Relaxed structures from a DFT study of these cases:
- (diisopropylamino)silane adsorbed on a full inhibitor layer of aniline (bound by aniline → C6H6N* + ½ H2; 2.0 per nm²) on bare W(110)
- the reaction SiH3(NiPr2) → SiH2(NiPr2)* + H* (SiH3(NiPr2) = (diisopropylamino)silane) at a full inhibitor layer of aniline (bound by aniline → C6H6N* + ½ H2; 2.0 per nm²) on bare W(110)
- (diisopropylamino)silane adsorbed on a full inhibitor layer of aniline (bound by aniline → C6H6N* + ½ H2; 2.0 per nm²), less one molecule per cell, on bare W(110)
- the reaction SiH3(NiPr2) → SiH2(NiPr2)* + H* (SiH3(NiPr2) = (diisopropylamino)silane) at a full inhibitor layer of aniline (bound by aniline → C6H6N* + ½ H2; 2.0 per nm²), less one molecule per cell, on bare W(110)

They can include metastable forms and reference structures, such as a clean host or a free molecule. Learned potentials proposed many of the starting structures, and made any amorphous part.

A slab (C24H35N4SiW84), relaxed in r2SCAN+rVV10 with the first 42 atoms held:
148
Lattice="12.9382 0 0 -5.9863 11.47 0 0 0 25" pbc="T T F"
W 3.862 0.273 6
W 11.586 0.819 6
W 6.373 1.365 6
W 1.159 1.912 6
W 8.883 2.458 6
W 3.669 3.004 6
W -1.545 3.55 6
W 6.179 4.096 6
W 0.965 4.643 6
W 8.69 5.189 6
W 3.476 5.735 6
W -1.738 6.281 6
W 5.986 6.827 6
W 0.772 7.374 6
W 8.497 7.92 6
W 3.283 8.466 6
W -1.931 9.012 6
W 5.793 9.558 6
W 0.579 10.104 6
W -4.635 10.651 6
W 3.09 11.197 6
W 0 0 8.235
W 7.724 0.546 8.235
W 2.51 1.092 8.235
W 10.235 1.639 8.235
W 5.021 2.185 8.235
W -0.193 2.731 8.235
W 7.531 3.277 8.235
W 2.317 3.823 8.235
W 10.042 4.37 8.235
W 4.828 4.916 8.235
W -0.386 5.462 8.235
W 7.338 6.008 8.235
W 2.124 6.554 8.235
W -3.09 7.101 8.235
W 4.635 7.647 8.235
W -0.579 8.193 8.235
W 7.145 8.739 8.235
W 1.931 9.285 8.235
W -3.283 9.832 8.235
W 4.441 10.378 8.235
W -0.772 10.924 8.235
W 6.354 1.337 10.441
W 0.943 4.63 10.448
W -1.715 6.277 10.448
W 8.48 7.947 10.445
W 3.842 0.262 10.498
W 11.591 0.833 10.472
W 1.172 1.906 10.507
W 8.86 2.469 10.452
W 3.686 3.01 10.505
W -1.566 3.546 10.476
W 6.179 4.086 10.458
W 8.692 5.213 10.453
W 3.471 5.723 10.48
W 5.965 6.817 10.481
W 0.778 7.39 10.469
W 3.311 8.475 10.462
W -1.939 9.011 10.504
W 5.796 9.583 10.491
W 0.587 10.095 10.461
W -4.63 10.661 10.484
W 3.103 11.189 10.471
W 7.492 3.303 12.536
W 5.006 2.178 12.649
W -0.429 5.448 12.629
W 7.361 5.976 12.643
W 2.139 6.567 12.588
W -3.092 7.011 12.593
W 4.677 7.64 12.637
W 7.159 8.716 12.598
W 7.696 0.602 12.652
W 2.554 1.054 12.706
W 10.195 1.646 12.683
W 2.231 3.917 12.718
W 10.066 4.369 12.716
W -0.523 8.14 12.708
W 1.991 9.268 12.692
W 4.506 10.394 12.688
W -0.755 10.866 12.679
W 0.034 0.021 12.752
W -0.183 2.751 12.753
W 4.957 4.913 12.829
W -3.287 9.842 12.813
H 7.622 0.861 14.433
N 3.761 1.856 14.383
N 9.97 3.044 14.432
N -0.602 6.802 14.409
C 8.601 7.085 14.469
H 2.016 9.208 14.511
Si 0.975 10.585 14.538
H -0.716 11.062 14.472
C 3.765 3.264 14.632
C 2.584 5.424 14.575
C 3.958 6.063 14.597
C -1.891 7.359 14.634
C 8.463 8.571 14.588
C 10.984 2.104 14.713
C -3.028 6.463 14.694
C 5.558 11.143 14.748
C 10.524 0.721 14.779
C 2.504 3.963 14.829
H 7.749 6.472 14.826
C 0.374 1.416 14.892
C -0.569 2.517 14.91
H 9.095 2.795 14.889
H 3.993 7.13 14.885
C -0.014 0.039 14.967
C 5.019 3.886 14.993
C -2.046 8.752 15.007
H 7.501 8.905 15.006
C -3.327 9.348 15.046
H 4.137 1.27 15.125
C 5.085 5.291 15.085
H 1.809 5.967 15.124
H 0.085 7.046 15.114
H 5.281 10.155 15.123
H 1.385 1.626 15.22
H 10.016 5.489 15.163
H 9.595 0.518 15.298
H 5.855 3.27 15.308
H -0.365 3.385 15.531
H 5.931 5.785 15.538
H -1.216 9.265 15.474
H -5.33 10.818 15.454
H 1.807 3.594 15.575
H -3.466 10.248 15.633
H 5.98 0.983 15.973
H 1.494 7.882 16.16
H 3.465 9.462 16.2
N 0.921 10.638 16.268
C 6.299 0.385 16.835
H 8.154 1.5 16.974
H 0.044 8.217 17.143
C 1.133 8.297 17.105
H -1.659 10.989 17.07
C 1.588 9.747 17.232
C 3.113 9.822 17.171
H 3.471 10.843 17.305
C 7.295 1.253 17.602
C 5.055 0.076 17.664
H 6.817 2.185 17.913
H 1.554 7.691 17.911
H 3.56 9.195 17.947
H 4.585 0.998 18.014
H 1.277 10.091 18.223
H 7.662 0.755 18.503
H -0.688 10.946 18.544

A slab (C24H35N4SiW84), relaxed in r2SCAN+rVV10 with the first 42 atoms held:
148
Lattice="12.9382 0 0 -5.9863 11.47 0 0 0 25" pbc="T T F"
W 3.862 0.273 6
W 11.586 0.819 6
W 6.373 1.365 6
W 1.159 1.912 6
W 8.883 2.458 6
W 3.669 3.004 6
W -1.545 3.55 6
W 6.179 4.096 6
W 0.965 4.643 6
W 8.69 5.189 6
W 3.476 5.735 6
W -1.738 6.281 6
W 5.986 6.827 6
W 0.772 7.374 6
W 8.497 7.92 6
W 3.283 8.466 6
W -1.931 9.012 6
W 5.793 9.558 6
W 0.579 10.104 6
W -4.635 10.651 6
W 3.09 11.197 6
W 0 0 8.235
W 7.724 0.546 8.235
W 2.51 1.092 8.235
W 10.235 1.639 8.235
W 5.021 2.185 8.235
W -0.193 2.731 8.235
W 7.531 3.277 8.235
W 2.317 3.823 8.235
W 10.042 4.37 8.235
W 4.828 4.916 8.235
W -0.386 5.462 8.235
W 7.338 6.008 8.235
W 2.124 6.554 8.235
W -3.09 7.101 8.235
W 4.635 7.647 8.235
W -0.579 8.193 8.235
W 7.145 8.739 8.235
W 1.931 9.285 8.235
W -3.283 9.832 8.235
W 4.441 10.378 8.235
W -0.772 10.924 8.235
W 6.358 1.336 10.441
W 0.942 4.628 10.449
W 8.479 7.947 10.445
W 3.314 8.47 10.449
W 3.84 0.262 10.493
W 11.592 0.834 10.471
W 1.172 1.907 10.508
W 8.861 2.468 10.456
W 3.685 3.01 10.505
W -1.568 3.544 10.479
W 6.18 4.086 10.459
W 8.692 5.213 10.453
W 3.472 5.722 10.476
W -1.715 6.276 10.452
W 5.967 6.814 10.479
W 0.775 7.385 10.468
W -1.94 9.009 10.508
W 5.795 9.58 10.488
W 0.587 10.093 10.46
W -4.632 10.662 10.482
W 3.107 11.198 10.472
W 7.49 3.294 12.54
W 5.011 2.181 12.647
W -0.433 5.443 12.631
W 7.359 5.979 12.637
W 2.128 6.562 12.581
W -3.094 7.007 12.593
W 7.157 8.725 12.594
W 0.032 0.016 12.749
W 7.697 0.59 12.657
W 2.557 1.051 12.708
W 10.194 1.643 12.695
W 2.231 3.914 12.722
W 10.062 4.367 12.723
W 4.661 7.628 12.653
W -0.499 8.136 12.748
W 1.975 9.261 12.656
W 4.495 10.409 12.693
W -0.755 10.876 12.657
W -0.184 2.746 12.755
W 4.948 4.92 12.829
W -3.284 9.843 12.806
H 3.669 9.035 13.733
N 3.771 1.856 14.382
N 9.967 3.031 14.443
N -0.599 6.767 14.423
H 7.591 0.634 14.48
C 8.606 7.076 14.464
Si 0.951 10.469 14.523
H -0.653 11.067 14.48
C 3.767 3.263 14.632
C 2.573 5.419 14.587
C 3.943 6.062 14.615
C -1.886 7.33 14.644
C -4.454 8.564 14.577
C 10.985 2.094 14.722
C -3.029 6.443 14.691
C 10.535 0.704 14.802
C 2.503 3.956 14.832
H 7.744 6.472 14.815
C 5.578 11.136 14.801
C 0.384 1.425 14.879
C -0.569 2.518 14.911
H 9.095 2.787 14.908
H 3.979 7.119 14.924
C 0.005 0.048 14.97
C 5.019 3.891 14.988
C -2.025 8.728 14.989
H 7.519 8.907 14.985
C -3.304 9.338 15.03
H 4.178 1.279 15.115
C 5.077 5.294 15.089
H 1.799 5.956 15.143
H 0.091 7.01 15.129
H 1.397 1.641 15.196
H 10.006 5.465 15.155
H 5.322 10.164 15.214
H 9.604 0.498 15.318
H 5.859 3.281 15.297
H -0.367 3.384 15.534
H 5.924 5.79 15.539
H -1.189 9.226 15.463
H -5.296 10.838 15.452
H 1.808 3.578 15.577
H -3.437 10.225 15.637
H 1.881 8.377 15.74
H 6.455 1.429 16.194
N 0.976 10.153 16.23
H 3.657 9.844 16.557
H -1.542 11.282 16.638
C 1.698 8.942 16.665
H 7.994 1.108 16.993
C 6.911 1.022 17.1
H -0.104 7.824 17.176
C 3.064 9.265 17.267
C 0.507 11.041 17.308
H 3.607 8.347 17.507
C -1.004 10.95 17.53
C 0.874 8.06 17.603
H -1.317 9.928 17.744
H 1.402 7.122 17.792
H 6.591 1.635 17.946
H 2.974 9.846 18.189
H 0.993 10.699 18.228
H 4.676 0.117 18.364
H 0.707 8.541 18.57

A slab (C24H35N4SiW84), relaxed in r2SCAN+rVV10 with the first 42 atoms held:
148
Lattice="12.9382 0 0 -5.9863 11.47 0 0 0 25" pbc="T T F"
W 3.862 0.273 6
W 11.586 0.819 6
W 6.373 1.365 6
W 1.159 1.912 6
W 8.883 2.458 6
W 3.669 3.004 6
W -1.545 3.55 6
W 6.179 4.096 6
W 0.965 4.643 6
W 8.69 5.189 6
W 3.476 5.735 6
W -1.738 6.281 6
W 5.986 6.827 6
W 0.772 7.374 6
W 8.497 7.92 6
W 3.283 8.466 6
W -1.931 9.012 6
W 5.793 9.558 6
W 0.579 10.104 6
W -4.635 10.651 6
W 3.09 11.197 6
W 0 0 8.235
W 7.724 0.546 8.235
W 2.51 1.092 8.235
W 10.235 1.639 8.235
W 5.021 2.185 8.235
W -0.193 2.731 8.235
W 7.531 3.277 8.235
W 2.317 3.823 8.235
W 10.042 4.37 8.235
W 4.828 4.916 8.235
W -0.386 5.462 8.235
W 7.338 6.008 8.235
W 2.124 6.554 8.235
W -3.09 7.101 8.235
W 4.635 7.647 8.235
W -0.579 8.193 8.235
W 7.145 8.739 8.235
W 1.931 9.285 8.235
W -3.283 9.832 8.235
W 4.441 10.378 8.235
W -0.772 10.924 8.235
W 6.355 1.336 10.439
W 0.941 4.628 10.447
W 8.48 7.948 10.444
W 3.84 0.262 10.491
W 11.591 0.834 10.469
W 1.171 1.906 10.504
W 8.86 2.468 10.453
W 3.684 3.008 10.504
W -1.568 3.545 10.477
W 6.18 4.085 10.457
W 8.692 5.213 10.452
W 3.471 5.721 10.478
W -1.715 6.278 10.452
W 5.966 6.815 10.48
W 0.777 7.386 10.472
W 3.312 8.472 10.455
W -1.937 9.009 10.508
W 5.795 9.579 10.489
W 0.591 10.093 10.464
W -4.632 10.66 10.481
W 3.107 11.195 10.47
W 7.489 3.298 12.537
W -0.435 5.442 12.631
W 7.357 5.981 12.638
W 2.128 6.565 12.584
W -3.097 7.009 12.592
W 7.157 8.725 12.594
W 0.032 0.015 12.747
W 7.69 0.598 12.651
W 2.549 1.046 12.704
W 10.195 1.644 12.687
W 4.998 2.184 12.653
W 2.234 3.912 12.716
W 10.061 4.369 12.718
W 4.663 7.626 12.657
W 1.973 9.269 12.683
W 4.494 10.412 12.694
W -0.751 10.876 12.66
W -0.184 2.747 12.752
W 4.956 4.925 12.825
W -0.5 8.135 12.753
W -3.282 9.843 12.803
H 3.675 9.032 13.73
H 7.603 0.766 14.446
N 3.748 1.82 14.385
N 9.965 3.029 14.431
N -0.606 6.755 14.421
C 8.603 7.082 14.463
Si 0.977 10.509 14.542
H -0.678 11.038 14.461
C 3.76 3.223 14.638
C 2.598 5.396 14.58
C 3.97 6.031 14.622
C -1.887 7.327 14.648
C -4.451 8.571 14.577
C 10.989 2.098 14.71
C -3.035 6.444 14.689
C 10.54 0.707 14.789
C 2.51 3.938 14.828
H 7.739 6.485 14.819
C 5.58 11.138 14.803
C 0.385 1.428 14.878
C -0.567 2.522 14.908
H 9.096 2.783 14.9
H 4.011 7.084 14.944
C 0.006 0.052 14.972
C 5.025 3.839 14.971
C -2.019 8.725 14.999
H 7.525 8.918 14.984
C -3.297 9.34 15.03
H 4.143 1.229 15.112
C 5.099 5.244 15.082
H 1.822 5.942 15.124
H 0.081 6.988 15.129
H 1.397 1.643 15.196
H 9.997 5.466 15.153
H 5.322 10.171 15.223
H 9.605 0.505 15.299
H 5.861 3.218 15.277
H -0.368 3.386 15.536
H 5.95 5.725 15.54
H -1.185 9.228 15.472
H -5.295 10.843 15.455
H 1.798 3.569 15.56
H -3.428 10.236 15.625
H 5.946 0.917 16.033
H 1.531 7.93 15.972
H 3.459 9.511 16.11
N 0.904 10.577 16.278
C 6.294 0.312 16.878
H 8.138 1.448 16.984
C 1.218 8.221 16.98
H 0.138 8.085 17.079
C 3.134 9.806 17.112
C 1.614 9.676 17.2
H -1.646 10.888 17.159
H 3.466 10.828 17.292
C 7.302 1.178 17.633
H 1.72 7.566 17.695
C -0.91 11.451 17.738
H 3.622 9.15 17.838
H 6.823 2.097 17.977
H 4.603 0.895 18.108
H 1.303 9.956 18.211
H 7.702 0.665 18.51
H -0.635 10.848 18.607

A slab (C18H29N3SiW84), relaxed in r2SCAN+rVV10 with the first 42 atoms held:
135
Lattice="12.9382 0 0 -5.9863 11.47 0 0 0 25" pbc="T T F"
W 3.862 0.273 6
W 11.586 0.819 6
W 6.373 1.365 6
W 1.159 1.912 6
W 8.883 2.458 6
W 3.669 3.004 6
W -1.545 3.55 6
W 6.179 4.096 6
W 0.965 4.643 6
W 8.69 5.189 6
W 3.476 5.735 6
W -1.738 6.281 6
W 5.986 6.827 6
W 0.772 7.374 6
W 8.497 7.92 6
W 3.283 8.466 6
W -1.931 9.012 6
W 5.793 9.558 6
W 0.579 10.104 6
W -4.635 10.651 6
W 3.09 11.197 6
W 0 0 8.235
W 7.724 0.546 8.235
W 2.51 1.092 8.235
W 10.235 1.639 8.235
W 5.021 2.185 8.235
W -0.193 2.731 8.235
W 7.531 3.277 8.235
W 2.317 3.823 8.235
W 10.042 4.37 8.235
W 4.828 4.916 8.235
W -0.386 5.462 8.235
W 7.338 6.008 8.235
W 2.124 6.554 8.235
W -3.09 7.101 8.235
W 4.635 7.647 8.235
W -0.579 8.193 8.235
W 7.145 8.739 8.235
W 1.931 9.285 8.235
W -3.283 9.832 8.235
W 4.441 10.378 8.235
W -0.772 10.924 8.235
W 6.375 1.336 10.449
W 8.867 2.476 10.448
W 0.935 4.632 10.446
W 0.58 10.086 10.445
W 3.855 0.294 10.475
W 11.594 0.823 10.479
W 1.167 1.904 10.514
W 3.68 3.014 10.507
W -1.571 3.538 10.471
W 6.181 4.083 10.464
W 8.691 5.202 10.465
W 3.462 5.73 10.482
W -1.743 6.282 10.468
W 5.969 6.813 10.49
W 0.785 7.397 10.454
W 8.492 7.915 10.468
W 3.312 8.471 10.467
W -1.937 9.025 10.467
W 5.8 9.575 10.495
W -4.618 10.66 10.481
W 3.09 11.195 10.484
W 7.492 3.257 12.534
W 7.687 0.541 12.623
W -0.432 5.423 12.583
W 7.383 6.006 12.642
W 2.086 6.566 12.605
W 4.676 7.635 12.643
W 7.172 8.688 12.615
W -3.274 9.814 12.611
W -0.753 10.895 12.649
W 2.563 1.066 12.708
W 10.17 1.649 12.669
W 5.029 2.167 12.685
W 2.227 3.919 12.727
W 10.08 4.395 12.721
W -3.099 7.091 12.65
W -0.619 8.109 12.684
W 1.988 9.291 12.683
W 4.495 10.399 12.726
W -0.187 2.729 12.759
W 4.951 4.892 12.791
W -5.931 11.444 12.775
N 3.78 1.869 14.406
N 10.002 3.083 14.419
H 1.989 8.955 14.448
H -0.951 10.78 14.43
H -0.569 8.129 14.514
Si 0.347 9.602 14.532
C 2.65 5.452 14.572
C 4.031 6.075 14.551
C 10.999 2.109 14.669
C 3.809 3.279 14.651
C 10.5 0.732 14.761
C 2.554 3.994 14.834
H 4.078 7.147 14.835
C 5.515 11.126 14.751
C 0.369 1.36 14.95
C -0.547 2.485 14.912
H 9.154 2.906 14.952
C 5.075 3.896 14.974
C 5.174 5.303 15.018
C 6.902 11.468 15.006
H 4.193 1.285 15.13
H 1.875 6.029 15.096
H 5.209 10.151 15.142
H 9.589 0.576 15.332
H 1.381 1.559 15.283
H 5.907 3.272 15.285
H 6.048 5.799 15.424
H -5.369 10.735 15.438
H -0.347 3.349 15.539
H 1.855 3.632 15.582
H -2.275 9.28 15.866
H 2.344 10.526 15.934
N 0.489 9.707 16.241
H 6.836 0.93 16.367
H -0.795 7.246 16.528
H -1.995 10.831 16.675
C -1.952 9.747 16.802
C 1.647 10.435 16.776
C 7.261 0.382 17.214
C -0.549 9.293 17.199
C -0.52 7.782 17.44
H 2.686 8.683 17.501
H 8.139 0.926 17.575
H -2.668 9.462 17.577
H 0.475 7.456 17.742
C 2.381 9.664 17.869
H 6.524 0.371 18.021
H -0.309 9.787 18.146
H -1.231 7.503 18.222
H 3.276 10.211 18.176
H 1.762 9.521 18.757

A slab (C18H29N3SiW84), relaxed in r2SCAN+rVV10 with the first 42 atoms held:
135
Lattice="12.9382 0 0 -5.9863 11.47 0 0 0 25" pbc="T T F"
W 3.862 0.273 6
W 11.586 0.819 6
W 6.373 1.365 6
W 1.159 1.912 6
W 8.883 2.458 6
W 3.669 3.004 6
W -1.545 3.55 6
W 6.179 4.096 6
W 0.965 4.643 6
W 8.69 5.189 6
W 3.476 5.735 6
W -1.738 6.281 6
W 5.986 6.827 6
W 0.772 7.374 6
W 8.497 7.92 6
W 3.283 8.466 6
W -1.931 9.012 6
W 5.793 9.558 6
W 0.579 10.104 6
W -4.635 10.651 6
W 3.09 11.197 6
W 0 0 8.235
W 7.724 0.546 8.235
W 2.51 1.092 8.235
W 10.235 1.639 8.235
W 5.021 2.185 8.235
W -0.193 2.731 8.235
W 7.531 3.277 8.235
W 2.317 3.823 8.235
W 10.042 4.37 8.235
W 4.828 4.916 8.235
W -0.386 5.462 8.235
W 7.338 6.008 8.235
W 2.124 6.554 8.235
W -3.09 7.101 8.235
W 4.635 7.647 8.235
W -0.579 8.193 8.235
W 7.145 8.739 8.235
W 1.931 9.285 8.235
W -3.283 9.832 8.235
W 4.441 10.378 8.235
W -0.772 10.924 8.235
W 6.377 1.349 10.442
W 8.87 2.472 10.442
W 0.945 4.636 10.447
W -1.731 6.267 10.438
W 3.85 0.275 10.494
W 11.591 0.826 10.477
W 1.169 1.907 10.504
W 3.679 3.014 10.512
W -1.568 3.535 10.461
W 6.181 4.08 10.462
W 8.693 5.205 10.463
W 3.469 5.727 10.48
W 5.979 6.821 10.497
W 0.775 7.392 10.455
W 8.506 7.93 10.469
W 3.295 8.473 10.478
W -1.924 8.995 10.467
W 5.791 9.578 10.492
W 0.583 10.1 10.46
W -4.636 10.649 10.485
W 3.097 11.203 10.48
W 7.488 3.24 12.528
W 7.688 0.515 12.618
W -0.428 5.47 12.556
W 7.363 5.971 12.647
W 2.089 6.591 12.629
W -0.56 8.189 12.625
W 1.956 9.297 12.629
W -0.721 10.884 12.604
W 0.016 0.01 12.741
W 2.542 1.073 12.722
W 10.154 1.646 12.684
W 5.024 2.144 12.686
W -0.198 2.745 12.74
W 2.213 3.933 12.728
W 10.099 4.377 12.706
W -3.044 7.079 12.669
W 4.65 7.622 12.658
W 7.162 8.699 12.67
W -3.217 9.882 12.741
W 4.448 10.365 12.693
W 4.96 4.89 12.804
H 9.113 5.732 13.741
N 3.761 1.84 14.406
N 9.96 3.09 14.424
H 7.235 8.64 14.527
C 2.648 5.434 14.585
C 4.027 6.051 14.581
Si -4.058 8.309 14.558
H -3.355 9.934 14.567
C 10.943 2.122 14.712
C 3.795 3.25 14.653
C 5.476 11.155 14.736
C 10.455 0.75 14.789
C 2.542 3.972 14.832
C 0.323 1.396 14.927
C -0.6 2.508 14.901
H 9.098 2.925 14.937
H 4.071 7.116 14.882
C 12.847 0.033 14.959
C 5.06 3.864 14.983
C 5.164 5.269 15.041
H 1.876 6.008 15.112
H 5.183 10.165 15.099
H 4.125 1.252 15.151
H 9.532 0.558 15.329
H 1.336 1.59 15.259
H 5.891 3.234 15.285
H -5.392 10.769 15.348
H -0.387 3.393 15.493
H 6.04 5.755 15.452
H -2.507 6.465 15.512
H 1.842 3.612 15.581
N -3.899 7.827 16.201
H 8.541 5.159 16.304
C -2.937 6.738 16.481
H 6.546 9.142 16.54
H -1.259 8.03 16.91
H -4.13 10.528 16.876
C 9.296 5.497 17.021
H 6.509 7.478 17.128
H 10.013 4.686 17.169
C 6.905 8.476 17.325
C -1.773 7.179 17.362
C 8.429 8.447 17.389
H -1.055 6.361 17.461
C -3.928 9.829 17.69
H -2.846 9.775 17.814
H 8.801 5.684 17.978
H 8.691 7.8 18.232
H 6.494 8.833 18.272
H -2.092 7.459 18.369
H -4.365 10.242 18.602

A slab (C18H29N3SiW84), relaxed in r2SCAN+rVV10 with the first 42 atoms held:
135
Lattice="12.9382 0 0 -5.9863 11.47 0 0 0 25" pbc="T T F"
W 3.862 0.273 6
W 11.586 0.819 6
W 6.373 1.365 6
W 1.159 1.912 6
W 8.883 2.458 6
W 3.669 3.004 6
W -1.545 3.55 6
W 6.179 4.096 6
W 0.965 4.643 6
W 8.69 5.189 6
W 3.476 5.735 6
W -1.738 6.281 6
W 5.986 6.827 6
W 0.772 7.374 6
W 8.497 7.92 6
W 3.283 8.466 6
W -1.931 9.012 6
W 5.793 9.558 6
W 0.579 10.104 6
W -4.635 10.651 6
W 3.09 11.197 6
W 0 0 8.235
W 7.724 0.546 8.235
W 2.51 1.092 8.235
W 10.235 1.639 8.235
W 5.021 2.185 8.235
W -0.193 2.731 8.235
W 7.531 3.277 8.235
W 2.317 3.823 8.235
W 10.042 4.37 8.235
W 4.828 4.916 8.235
W -0.386 5.462 8.235
W 7.338 6.008 8.235
W 2.124 6.554 8.235
W -3.09 7.101 8.235
W 4.635 7.647 8.235
W -0.579 8.193 8.235
W 7.145 8.739 8.235
W 1.931 9.285 8.235
W -3.283 9.832 8.235
W 4.441 10.378 8.235
W -0.772 10.924 8.235
W 8.867 2.478 10.447
W 0.939 4.629 10.445
W 0.785 7.372 10.432
W 3.846 0.283 10.478
W 11.591 0.827 10.478
W 6.372 1.335 10.454
W 1.17 1.908 10.506
W 3.682 3.01 10.512
W -1.572 3.542 10.468
W 6.182 4.081 10.462
W 8.694 5.209 10.466
W 3.468 5.729 10.484
W -1.745 6.287 10.479
W 5.97 6.816 10.484
W 8.496 7.923 10.478
W 3.297 8.476 10.478
W -1.93 9.026 10.467
W 5.795 9.574 10.498
W 0.587 10.079 10.45
W -4.639 10.665 10.471
W 3.096 11.207 10.477
W 7.496 3.252 12.529
W 7.711 0.527 12.617
W -0.438 5.415 12.579
W 7.381 5.991 12.632
W 2.094 6.578 12.595
W 7.166 8.67 12.622
W 1.988 9.299 12.6
W 2.558 1.071 12.714
W 10.173 1.655 12.675
W 5.023 2.165 12.688
W 2.225 3.929 12.725
W 10.081 4.408 12.728
W -3.086 7.083 12.696
W 4.674 7.629 12.677
W -0.53 8.136 12.658
W -3.258 9.844 12.678
W 4.477 10.376 12.715
W -0.702 10.906 12.681
W -5.944 11.468 12.739
W -0.191 2.732 12.752
W 4.946 4.895 12.788
H -4.152 8.585 13.764
N 3.762 1.848 14.41
N 9.997 3.083 14.431
H -0.447 8.16 14.479
Si -1.612 9.397 14.516
H -0.443 10.949 14.459
C 2.661 5.439 14.571
C 4.042 6.053 14.565
C 10.979 2.103 14.694
C 3.801 3.255 14.658
C 5.504 11.126 14.746
C 10.487 0.727 14.778
C 2.552 3.983 14.834
C 0.356 1.353 14.941
C -0.56 2.477 14.907
H 9.137 2.899 14.938
H 4.091 7.123 14.857
C 5.072 3.864 14.971
C 5.179 5.271 15.023
C 6.892 11.463 14.981
H 4.185 1.261 15.124
H 1.884 6.024 15.083
H 5.204 10.143 15.121
H 9.569 0.544 15.329
H 1.371 1.553 15.266
H 5.903 3.235 15.272
H 6.061 5.758 15.421
H -5.37 10.716 15.37
H -0.354 3.346 15.525
H 1.846 3.622 15.577
H -3.165 10.882 15.923
H -1.039 6.679 15.994
H 0.865 8.518 16.158
N -1.803 9.373 16.216
H -4.418 8.981 16.837
C -2.743 10.348 16.787
H -2.464 6.863 17.013
C -1.387 7.035 16.967
H 4.776 0.374 17.133
C 0.438 8.783 17.129
C -1.067 8.517 17.162
H 0.648 9.839 17.309
C -3.905 9.672 17.51
H -0.903 6.436 17.743
C -2.044 11.382 17.668
H 0.948 8.192 17.894
H -4.624 10.416 17.863
H 3.243 0.695 17.97
H -1.421 8.794 18.16
H -3.56 9.106 18.38
H -1.642 10.931 18.579

A slab (C18H29N3SiW84), relaxed in r2SCAN+rVV10 with the first 42 atoms held:
135
Lattice="12.9382 0 0 -5.9863 11.47 0 0 0 25" pbc="T T F"
W 3.862 0.273 6
W 11.586 0.819 6
W 6.373 1.365 6
W 1.159 1.912 6
W 8.883 2.458 6
W 3.669 3.004 6
W -1.545 3.55 6
W 6.179 4.096 6
W 0.965 4.643 6
W 8.69 5.189 6
W 3.476 5.735 6
W -1.738 6.281 6
W 5.986 6.827 6
W 0.772 7.374 6
W 8.497 7.92 6
W 3.283 8.466 6
W -1.931 9.012 6
W 5.793 9.558 6
W 0.579 10.104 6
W -4.635 10.651 6
W 3.09 11.197 6
W 0 0 8.235
W 7.724 0.546 8.235
W 2.51 1.092 8.235
W 10.235 1.639 8.235
W 5.021 2.185 8.235
W -0.193 2.731 8.235
W 7.531 3.277 8.235
W 2.317 3.823 8.235
W 10.042 4.37 8.235
W 4.828 4.916 8.235
W -0.386 5.462 8.235
W 7.338 6.008 8.235
W 2.124 6.554 8.235
W -3.09 7.101 8.235
W 4.635 7.647 8.235
W -0.579 8.193 8.235
W 7.145 8.739 8.235
W 1.931 9.285 8.235
W -3.283 9.832 8.235
W 4.441 10.378 8.235
W -0.772 10.924 8.235
W 6.374 1.339 10.45
W 8.865 2.478 10.446
W 0.94 4.631 10.447
W 0.787 7.376 10.439
W 3.852 0.277 10.493
W 11.591 0.828 10.476
W 1.171 1.91 10.5
W 3.681 3.011 10.506
W -1.572 3.542 10.467
W 6.181 4.082 10.463
W 8.691 5.207 10.461
W 3.47 5.728 10.483
W -1.745 6.286 10.473
W 5.968 6.817 10.484
W 8.497 7.926 10.484
W 3.297 8.474 10.477
W -1.928 9.022 10.456
W 5.796 9.574 10.498
W 0.583 10.088 10.464
W -4.64 10.667 10.473
W 3.096 11.207 10.475
W 7.488 3.252 12.527
W 7.689 0.533 12.626
W -0.43 5.412 12.579
W 7.394 6.008 12.631
W 2.1 6.58 12.599
W 7.181 8.665 12.639
W 1.975 9.284 12.623
W 0.021 0.025 12.734
W 2.556 1.069 12.702
W 10.165 1.651 12.67
W 5.026 2.15 12.68
W 2.229 3.924 12.72
W 10.081 4.407 12.72
W -3.078 7.065 12.667
W 4.68 7.634 12.667
W -0.549 8.123 12.661
W -3.285 9.835 12.705
W 4.475 10.376 12.701
W -0.741 10.874 12.682
W -0.19 2.733 12.754
W 4.952 4.893 12.792
H 0.957 10.694 13.773
H -4.485 9.199 13.958
N 3.77 1.845 14.401
N 9.975 3.091 14.419
H -0.575 7.985 14.48
Si -1.713 9.25 14.523
C 3.807 3.256 14.644
C 2.653 5.434 14.567
C 4.033 6.053 14.563
C 10.963 2.119 14.691
C 5.498 11.147 14.738
C 10.475 0.743 14.772
C 2.551 3.975 14.827
C 0.339 1.385 14.939
C -0.581 2.502 14.91
H 9.116 2.91 14.93
H 4.081 7.124 14.854
C 12.868 0.021 14.973
C 5.071 3.87 14.975
C 5.172 5.276 15.027
H 4.16 1.262 15.137
H 1.877 6.012 15.088
H 5.203 10.159 15.106
H 9.556 0.556 15.321
H 1.355 1.584 15.262
H 5.904 3.243 15.278
H 6.051 5.767 15.427
H -5.376 10.749 15.363
H -0.376 3.375 15.523
H 1.858 3.615 15.583
H -3.163 10.82 15.944
H -1.134 6.588 16.046
H 0.822 8.372 16.105
N -1.802 9.312 16.233
C -2.738 10.288 16.807
H -4.417 8.928 16.868
C -1.445 6.975 17.02
H 4.783 0.316 17.128
H -2.526 6.842 17.099
C 0.441 8.664 17.087
C -1.069 8.449 17.177
H 0.69 9.715 17.242
C -3.898 9.617 17.538
C -2.028 11.324 17.677
H -0.962 6.375 17.795
H 0.957 8.067 17.843
H -4.612 10.364 17.893
H 3.26 0.635 17.987
H -1.383 8.758 18.179
H -3.55 9.052 18.407
H -1.612 10.876 18.583
